Relaxed crystal structures

CoSiO4 (I-4), relaxed in r2SCAN:
{"group": "I-4", "cell": {"a": 5.164, "c": 7.706}, "sites": [["Co", "2a", 0, 0, 0], ["Si", "2c", 0, 0.5, 0.25], ["O", "8g", 0.1036, 0.2624, 0.131]]}

Na3AlOs2Si2O12 (I41/acd), relaxed in r2SCAN:
{"group": "I4_1/acd", "origin": 2, "cell": {"a": 12.061, "c": 12.112}, "sites": [["Os", "16c", 0, 0, 0], ["Al", "8a", 0, 0.25, 0.375], ["Na", "8b", 0, 0.25, 0.125], ["Na", "16e", 0.1264, 0, 0.25], ["Si", "16e", 0.3768, 0, 0.25], ["O", "32g", 0.9602, 0.0423, 0.1522], ["O", "32g", 0.152, 0.9568, 0.043], ["O", "32g", 0.0486, 0.1481, 0.9674]]}

Na3AlRu2Si2O12 (I41/acd), relaxed in r2SCAN:
{"group": "I4_1/acd", "origin": 2, "cell": {"a": 12.009, "c": 12.069}, "sites": [["Ru", "16c", 0, 0, 0], ["Al", "8a", 0, 0.25, 0.375], ["Na", "8b", 0, 0.25, 0.125], ["Na", "16e", 0.127, 0, 0.25], ["Si", "16e", 0.3769, 0, 0.25], ["O", "32g", 0.9608, 0.0435, 0.1522], ["O", "32g", 0.1519, 0.9568, 0.0442], ["O", "32g", 0.0485, 0.1472, 0.9676]]}

K2Fe2Si2O7(O2) (P-1), relaxed in r2SCAN:
{"group": "P-1", "cell": {"a": 5.531, "b": 5.315, "c": 9.338, "alpha": 103.18, "beta": 92.11, "gamma": 117.85}, "sites": [["K", "2i", 0.7491, 0.3777, 0.106], ["Fe", "2i", 0.1622, 0.1463, 0.2394], ["Si", "2i", 0.5175, 0.8629, 0.3303], ["O", "2i", 0.1116, 0.1496, 0.035], ["O", "2i", 0.4574, 0.5254, 0.3048], ["O", "2i", 0.8215, 0.0607, 0.2925], ["O", "2i", 0.2853, 0.8659, 0.2176], ["O", "1f", 0.5, 0, 0.5]]}

K2Co2Si2O7(O2) (P-1), relaxed in r2SCAN:
{"group": "P-1", "cell": {"a": 5.512, "b": 5.272, "c": 9.223, "alpha": 101.92, "beta": 93.04, "gamma": 118.19}, "sites": [["K", "2i", 0.7523, 0.3844, 0.1072], ["Co", "2i", 0.1714, 0.1512, 0.2462], ["Si", "2i", 0.5322, 0.8723, 0.3316], ["O", "2i", 0.0988, 0.1466, 0.0429], ["O", "2i", 0.4756, 0.5364, 0.3026], ["O", "2i", 0.8479, 0.0859, 0.3055], ["O", "2i", 0.3137, 0.8904, 0.2116], ["O", "1f", 0.5, 0, 0.5]]}

PdSiTeO6 (P312), relaxed in r2SCAN:
{"group": "P312", "cell": {"a": 4.923, "c": 4.677}, "sites": [["Pd", "1a", 0, 0, 0], ["Si", "1d", "1/3", "2/3", 0.5], ["Te", "1f", "2/3", "1/3", 0.5], ["O", "6l", 0.3611, 0.9804, 0.2828]]}

Li2MnSiO4(O2) (P21/m), relaxed in r2SCAN:
{"group": "P2_1/m", "cell": {"a": 4.632, "b": 6.362, "c": 6.346, "beta": 95.19}, "sites": [["Li", "2a", 0, 0, 0], ["Li", "2c", 0, 0, 0.5], ["Mn", "2e", 0.3328, 0.25, 0.2529], ["Si", "2e", 0.5066, 0.25, 0.7509], ["O", "2e", 0.2675, 0.25, 0.5429], ["O", "2e", 0.3197, 0.25, 0.9561], ["O", "2e", 0.7316, 0.25, 0.3344], ["O", "2e", 0.9112, 0.25, 0.1639], ["O", "4f", 0.283, 0.5455, 0.2531]]}

Li4FeNbSi2O9(O2) (Pm), relaxed in r2SCAN:
{"group": "Pm", "cell": {"a": 4.63, "b": 6.571, "c": 6.607, "beta": 92.38}, "sites": [["Li", "2c", 0, 0.2259, 0], ["Li", "2c", -0.0271, 0.2201, 0.4512], ["Fe", "1a", 0.3462, 0, 0.2295], ["Nb", "1b", 0.7127, 0.5, 0.7382], ["Si", "1a", 0.455, 0, 0.7302], ["Si", "1b", 0.4591, 0.5, 0.2332], ["O", "1a", 0.2407, 0, 0.5319], ["O", "1a", 0.2696, 0, 0.931], ["O", "1a", 0.7238, 0, 0.3479], ["O", "1a", 0.8796, 0, 0.1625], ["O", "2c", 0.2584, 0.2999, 0.2326], ["O", "1b", 0.6803, 0.5, 0.4366], ["O", "1b", 0.6649, 0.5, 0.0346], ["O", "2c", 0.666, 0.2031, 0.7354], ["O", "1b", 0.0981, 0.5, 0.7548]]}

Li16CuTi5Nb2Si8O39(O2) (P1), relaxed in r2SCAN:
{"group": "P1", "cell": {"a": 13.212, "b": 13.172, "c": 4.338, "alpha": 89.92, "beta": 90.58, "gamma": 90.05}, "sites": [["Cu", "1a", -0.0018, 0.0007, 0.166], ["Ti", "1a", 0.5007, 0, 0.0803], ["Ti", "1a", -0.0002, 0.4999, 0.0861], ["Ti", "1a", 0.5009, 0.4999, 0.2264], ["Nb", "1a", 0.2468, 0.2477, 0.7491], ["Nb", "1a", 0.7526, 0.7537, 0.7547], ["Ti", "1a", 0.2482, 0.7517, 0.7582], ["Ti", "1a", 0.752, 0.2477, 0.7691], ["Si", "1a", 0.2561, -0.0036, 0.9909], ["Si", "1a", 0.7478, 0.0032, 0.0275], ["Si", "1a", 0.25, 0.5017, 0.0011], ["Si", "1a", 0.7499, 0.4988, 0.004], ["Si", "1a", -0.003, 0.2513, 0.0195], ["Si", "1a", 0.0037, 0.7489, 0.0133], ["Si", "1a", 0.5016, 0.2514, -0.0015], ["Si", "1a", 0.4989, 0.7491, -0.0026], ["Li", "1a", 0.1155, 0.1082, 0.4551], ["Li", "1a", 0.3916, 0.1074, 0.5015], ["Li", "1a", 0.6231, 0.1251, 0.4823], ["Li", "1a", 0.8874, 0.1099, 0.5196], ["Li", "1a", 0.1083, 0.3935, 0.5145], ["Li", "1a", 0.3872, 0.3896, 0.5482], ["Li", "1a", 0.6329, 0.3675, 0.4761], ["Li", "1a", 0.8797, 0.3793, 0.4966], ["Li", "1a", 0.1272, 0.6257, 0.4692], ["Li", "1a", 0.3697, 0.6303, 0.479], ["Li", "1a", 0.6137, 0.6133, 0.545], ["Li", "1a", 0.8937, 0.6102, 0.5103], ["Li", "1a", 0.1195, 0.886, 0.4664], ["Li", "1a", 0.3821, 0.8787, 0.4868], ["Li", "1a", 0.6084, 0.8932, 0.5124], ["Li", "1a", 0.8977, 0.8966, 0.5147], ["O", "1a", 0.0411, -0.0019, 0.5945], ["O", "1a", 0.9494, 1.0038, 0.7709], ["O", "1a", 0.1623, -0.0002, 0.2057], ["O", "1a", 0.8375, -0.0007, 0.2669], ["O", "1a", -0.0014, 0.1587, 0.2492], ["O", "1a", -0.0007, 0.8416, 0.2408], ["O", "1a", 0.3612, -0.0018, 0.1996], ["O", "1a", 0.6395, 0.0018, 0.2149], ["O", "1a", 0.4982, 0.1472, 0.2021], ["O", "1a", 0.5019, 0.8529, 0.2026], ["O", "1a", 0.4995, -0.0012, 0.683], ["O", "1a", 0.147, 0.4996, 0.2065], ["O", "1a", 0.8541, 0.5015, 0.2102], ["O", "1a", 0.0003, 0.3592, 0.2125], ["O", "1a", 0.002, 0.6411, 0.208], ["O", "1a", -0.0016, 0.4985, 0.6894], ["O", "1a", 0.352, 0.4989, 0.2141], ["O", "1a", 0.6489, 0.5005, 0.2164], ["O", "1a", 0.5009, 0.3522, 0.215], ["O", "1a", 0.5003, 0.6479, 0.2128], ["O", "1a", 0.5005, 0.5006, 0.6331], ["O", "1a", 0.1012, 0.2531, 0.8023], ["O", "1a", 0.3987, 0.2556, 0.7818], ["O", "1a", 0.2615, 0.1009, 0.7748], ["O", "1a", 0.25, 0.3999, 0.7817], ["O", "1a", 0.2455, 0.2496, 0.3341], ["O", "1a", 0.6005, 0.747, 0.7825], ["O", "1a", 0.8998, 0.7452, 0.7916], ["O", "1a", 0.7482, 0.6013, 0.7875], ["O", "1a", 0.7426, 0.8992, 0.8068], ["O", "1a", 0.7495, 0.7516, 0.3407], ["O", "1a", 0.103, 0.747, 0.7923], ["O", "1a", 0.3997, 0.7479, 0.7766], ["O", "1a", 0.251, 0.6004, 0.7814], ["O", "1a", 0.2602, 0.8974, 0.7672], ["O", "1a", 0.2496, 0.7431, 0.3565], ["O", "1a", 0.6, 0.2517, 0.7822], ["O", "1a", 0.898, 0.2553, 0.7924], ["O", "1a", 0.7444, 0.1029, 0.8035], ["O", "1a", 0.7493, 0.3996, 0.7863], ["O", "1a", 0.7441, 0.2528, 0.3678]]}

Li16FeTi6NbSi8O39(O2) (Pm), relaxed in r2SCAN:
{"group": "Pm", "cell": {"a": 4.454, "b": 6.416, "c": 25.912, "beta": 90.16}, "sites": [["Fe", "1a", 0.3852, 0, 0.0574], ["Nb", "1b", 0.5866, 0.5, 0.1876], ["Ti", "1a", 0.4021, 0, 0.3161], ["Ti", "1a", 0.4065, 0, 0.5632], ["Ti", "1a", 0.4108, 0, 0.8102], ["Ti", "1b", 0.5935, 0.5, 0.4395], ["Ti", "1b", 0.5971, 0.5, 0.687], ["Ti", "1b", 0.5974, 0.5, 0.9355], ["Si", "1a", 0.4711, 0, 0.1912], ["Si", "1a", 0.4992, 0, 0.4401], ["Si", "1a", 0.5036, 0, 0.6873], ["Si", "1a", 0.5102, 0, 0.9344], ["Si", "1b", 0.4769, 0.5, 0.0602], ["Si", "1b", 0.4961, 0.5, 0.3164], ["Si", "1b", 0.5001, 0.5, 0.5637], ["Si", "1b", 0.502, 0.5, 0.8112], ["Li", "2c", -0.0046, 0.2397, -0.0019], ["Li", "2c", 0.9967, 0.2261, 0.1211], ["Li", "2c", -0.0327, 0.2294, 0.2599], ["Li", "2c", 0.0199, 0.2625, 0.3824], ["Li", "2c", -0.0221, 0.2373, 0.506], ["Li", "2c", 0.0235, 0.2627, 0.6296], ["Li", "2c", -0.018, 0.2373, 0.7532], ["Li", "2c", 0.0224, 0.2604, 0.8762], ["O", "1a", 0.7643, 0, 0.0927], ["O", "1a", 0.821, 0, 0.0373], ["O", "1a", 0.2594, 0, 0.1422], ["O", "1a", 0.2853, 0, 0.9827], ["O", "2c", 0.2665, 0.2951, 0.0625], ["O", "1a", 0.2703, 0, 0.244], ["O", "1a", 0.285, 0, 0.3888], ["O", "2c", 0.2804, 0.2951, 0.3164], ["O", "1a", 0.7854, 0, 0.3118], ["O", "1a", 0.2794, 0, 0.49], ["O", "1a", 0.2905, 0, 0.6359], ["O", "2c", 0.2843, 0.2948, 0.5635], ["O", "1a", 0.7892, 0, 0.5587], ["O", "1a", 0.2829, 0, 0.7371], ["O", "1a", 0.2993, 0, 0.8825], ["O", "2c", 0.2862, 0.2949, 0.8106], ["O", "1a", 0.7939, 0, 0.806], ["O", "1b", 0.6899, 0.5, 0.1145], ["O", "1b", 0.7065, 0.5, 0.2645], ["O", "2c", 0.6985, 0.2037, 0.1939], ["O", "1b", 0.1899, 0.5, 0.1884], ["O", "1b", 0.719, 0.5, 0.3661], ["O", "1b", 0.7115, 0.5, 0.5123], ["O", "2c", 0.715, 0.2052, 0.4398], ["O", "1b", 0.2108, 0.5, 0.435], ["O", "1b", 0.7215, 0.5, 0.6137], ["O", "1b", 0.715, 0.5, 0.7599], ["O", "2c", 0.7193, 0.2053, 0.6872], ["O", "1b", 0.2144, 0.5, 0.6824], ["O", "1b", 0.7194, 0.5, 0.8617], ["O", "1b", 0.6988, 0.5, 0.0104], ["O", "2c", 0.7245, 0.2072, 0.9342], ["O", "1b", 0.2142, 0.5, 0.9324]]}

Li4AgTiSi2O9 (P4mm), relaxed in r2SCAN:
{"group": "P4mm", "cell": {"a": 6.575, "c": 4.294}, "sites": [["Li", "4d", 0.2688, 0.2688, 0], ["Ag", "1a", 0, 0, 0.3397], ["Ti", "1b", 0.5, 0.5, 0.565], ["Si", "2c", 0.5, 0, 0.4617], ["O", "1b", 0.5, 0.5, 0.1619], ["O", "4e", 0.3079, 0, 0.2253], ["O", "4f", 0.2076, 0.5, 0.6756]]}

Li12AgTi5Si6O29 (P4mm), relaxed in r2SCAN:
{"group": "P4mm", "cell": {"a": 6.467, "c": 13.171}, "sites": [["Li", "4d", 0.2431, 0.2431, 0], ["Li", "4d", 0.2553, 0.2553, 0.3307], ["Li", "4d", 0.2743, 0.2743, 0.6607], ["Ag", "1a", 0, 0, 0.8666], ["Ti", "1a", 0, 0, 0.206], ["Ti", "1a", 0, 0, 0.5315], ["Ti", "1b", 0.5, 0.5, 0.1379], ["Ti", "1b", 0.5, 0.5, 0.4661], ["Ti", "1b", 0.5, 0.5, 0.8062], ["Si", "2c", 0.5, 0, 0.1708], ["Si", "2c", 0.5, 0, 0.5035], ["Si", "2c", 0.5, 0, 0.8332], ["O", "1a", 0, 0, 0.0783], ["O", "1a", 0, 0, 0.4039], ["O", "1b", 0.5, 0.5, 0.2699], ["O", "1b", 0.5, 0.5, 0.5973], ["O", "1b", 0.5, 0.5, 0.9344], ["O", "4e", 0.2933, 0, 0.5759], ["O", "4e", 0.2964, 0, 0.2445], ["O", "4e", 0.3076, 0, 0.91], ["O", "4f", 0.2051, 0.5, 0.4318], ["O", "4f", 0.2064, 0.5, 0.1001], ["O", "4f", 0.2064, 0.5, 0.7597]]}

Li12AgTi5Si6O29 (P4mm), relaxed in HSE06:
{"group": "P4mm", "cell": {"a": 6.459, "c": 13.237}, "sites": [["Li", "4d", 0.2439, 0.2439, 0], ["Li", "4d", 0.2552, 0.2552, 0.3311], ["Li", "4d", 0.2752, 0.2752, 0.6612], ["Ag", "1a", 0, 0, 0.8693], ["Ti", "1a", 0, 0, 0.2063], ["Ti", "1a", 0, 0, 0.5318], ["Ti", "1b", 0.5, 0.5, 0.1397], ["Ti", "1b", 0.5, 0.5, 0.4675], ["Ti", "1b", 0.5, 0.5, 0.807], ["Si", "2c", 0.5, 0, 0.1716], ["Si", "2c", 0.5, 0, 0.5041], ["Si", "2c", 0.5, 0, 0.834], ["O", "1a", 0, 0, 0.0804], ["O", "1a", 0, 0, 0.4059], ["O", "1b", 0.5, 0.5, 0.2698], ["O", "1b", 0.5, 0.5, 0.597], ["O", "1b", 0.5, 0.5, 0.9334], ["O", "4e", 0.293, 0, 0.5759], ["O", "4e", 0.2961, 0, 0.2448], ["O", "4e", 0.3069, 0, 0.9099], ["O", "4f", 0.2057, 0.5, 0.4331], ["O", "4f", 0.207, 0.5, 0.1016], ["O", "4f", 0.2067, 0.5, 0.7608]]}

Li4AgTiSi2O9 (P4mm), relaxed in HSE06:
{"group": "P4mm", "cell": {"a": 6.563, "c": 4.324}, "sites": [["Li", "4d", 0.2698, 0.2698, 0], ["Ag", "1a", 0, 0, 0.3292], ["Ti", "1b", 0.5, 0.5, 0.5605], ["Si", "2c", 0.5, 0, 0.4593], ["O", "1b", 0.5, 0.5, 0.1634], ["O", "4e", 0.3075, 0, 0.2253], ["O", "4f", 0.2082, 0.5, 0.6715]]}

Li4CuTiSi2O9 (P4mm), relaxed in r2SCAN:
{"group": "P4mm", "cell": {"a": 6.402, "c": 4.382}, "sites": [["Li", "4d", 0.2694, 0.2694, 0], ["Cu", "1a", 0, 0, 0.2976], ["Ti", "1b", 0.5, 0.5, 0.5606], ["Si", "2c", 0.5, 0, 0.4595], ["O", "1b", 0.5, 0.5, 0.1649], ["O", "4e", 0.297, 0, 0.2366], ["O", "4f", 0.2062, 0.5, 0.6806]]}

Li12AgTi5Si6O29 (Cmm2), relaxed in r2SCAN:
{"group": "Cmm2", "cell": {"a": 9.148, "b": 27.448, "c": 4.383}, "sites": [["Ag", "2a", 0, 0, 0.3622], ["Ti", "4e", 0, 0.3321, 0.4058], ["Ti", "2b", 0, 0.5, 0.5957], ["Ti", "4e", 0, 0.1665, 0.5969], ["Si", "8f", 0.252, 0.0842, 0.4979], ["Si", "4c", 0.25, 0.25, 0.4985], ["Li", "4d", 0.2759, 0, 0.0389], ["Li", "8f", 0.2532, 0.1673, -0.0032], ["Li", "4e", 0, 0.0922, 0.041], ["Li", "4e", 0, 0.2516, -0.0095], ["Li", "4e", 0, 0.4137, -0.0076], ["O", "8f", 0.1578, 0.0526, 0.2572], ["O", "8f", 0.1447, 0.3807, 0.2874], ["O", "8f", 0.147, 0.2836, 0.2807], ["O", "8f", 0.146, 0.4506, 0.713], ["O", "8f", 0.148, 0.118, 0.7153], ["O", "8f", 0.1473, 0.2158, 0.7149], ["O", "4e", 0, 0.3318, 0.7966], ["O", "2b", 0, 0.5, 0.2039], ["O", "4e", 0, 0.165, 0.2068]]}

Li12AgTi5Si6O29 (Cm), relaxed in r2SCAN:
{"group": "Cm", "cell": {"a": 9.173, "b": 9.099, "c": 13.215, "beta": 89.93}, "sites": [["Ag", "2a", 0.2445, 0, -0.0088], ["Li", "2a", 0.7521, 0, 0.9889], ["Li", "4b", -0.0066, 0.2377, 0.9912], ["Li", "2a", 0.2366, 0, 0.3393], ["Li", "2a", 0.7354, 0, 0.3288], ["Li", "4b", 0.0003, 0.2541, 0.3324], ["Li", "2a", 0.2739, 0, 0.6657], ["Li", "2a", 0.729, 0, 0.6608], ["Li", "4b", 0.0004, 0.2729, 0.6631], ["Li", "2a", 0.9816, 0, 0.8883], ["Ti", "2a", -0.004, 0, 0.2048], ["Ti", "2a", 0.0038, 0, 0.5314], ["Ti", "2a", 0.5114, 0, 0.1376], ["Ti", "2a", 0.4989, 0, 0.4673], ["Ti", "2a", 0.5047, 0, 0.8047], ["Si", "4b", 0.2504, 0.2496, 0.1718], ["Si", "4b", 0.2509, 0.25, 0.5039], ["Si", "4b", 0.2498, 0.2516, 0.8333], ["O", "2a", 0.9876, 0, 0.0778], ["O", "2a", 0.0107, 0, 0.4038], ["O", "2a", 0.5151, 0, 0.2684], ["O", "2a", 0.4977, 0, 0.5973], ["O", "2a", 0.515, 0, 0.9333], ["O", "4b", 0.1486, 0.1465, 0.5769], ["O", "4b", 0.856, 0.1465, 0.5745], ["O", "4b", 0.1464, 0.1472, 0.2428], ["O", "4b", 0.8506, 0.149, 0.2462], ["O", "4b", 0.1349, 0.149, 0.8953], ["O", "4b", 0.8437, 0.1523, 0.9088], ["O", "4b", 0.3515, 0.1472, 0.4308], ["O", "4b", 0.6465, 0.1482, 0.4331], ["O", "4b", 0.3576, 0.1482, 0.1017], ["O", "4b", 0.6493, 0.1492, 0.0991], ["O", "4b", 0.356, 0.1466, 0.7616], ["O", "4b", 0.6491, 0.1463, 0.7565]]}
